Crystal record: K4InIBr4 (I4/m)

This crystal was modelled from K4InBr5 (I4/m; itself a constructed crystal) by replacing 20% of the Br by I in an ordered pattern.

Method
We optimised the atoms and lattice with plane-wave r2SCAN in our DFT code, keeping the symmetry. We then ran the hybrid HSE06 (VASP) on the result. For comparison we relaxed it with PBEsol (our DFT code).

Computing times, on virtual CPUs of a shared AMD EPYC server
Method | k-points | One run
r2SCAN (our DFT code) | 5×5×5 | 57 s on 1 CPU
PBEsol (our DFT code) | 5×5×5 | 32 s on 1 CPU
HSE06 (VASP) | 3×3×3 | not given
One run is the wall time to compute the 10-atom cell from scratch, at fixed geometry with those k-points, plus any analysis of its bands, orbitals and charges, which differs between methods.

Spin-orbit coupling is left out of the properties listed below, though the crystal holds I. The formation energy's elemental references include the Br2 molecule and the I2 molecule.

Structure
The crystal is tetragonal, I4/m (No. 87), with a = 10.616 Å, c = 6.708 Å. Its sites are K 8h (0.1894, 0.3930, 0); I 2b (0, 0, 1/2); Br 8h (0.3032, 0.1041, 0); In 2a (0, 0, 0). K has 5 Br at 3.26 to 3.36 and 1 I at 3.49 Å; In has 4 Br at 3.40 and 2 I at 3.35 Å.

Properties
Band gap (eV): r2SCAN gives 3.02, HSE06 gives 3.36, PBEsol gives 2.58
Formation energy (eV/atom): r2SCAN gives −1.771, PBEsol gives −1.575
Volume per atom (Å³): r2SCAN gives 37.80, PBEsol gives 36.45
Bulk modulus (GPa): PBEsol gives 16
Harmonic-mean electron mass (m_e): r2SCAN gives 0.356, PBEsol gives 0.336
Long-wavelength refractive index: r2SCAN gives 1.77, PBEsol gives 1.86

In r2SCAN the gap is nearly direct; the valence edge is mainly In s and I p; the conduction edge is mainly In p.

Stability
At 0 K, r2SCAN finds a vibration that is very soft or unstable. Its r2SCAN energy of mixing from K4InBr5 and K4InI5 in the I4/m structure is +5 meV/atom.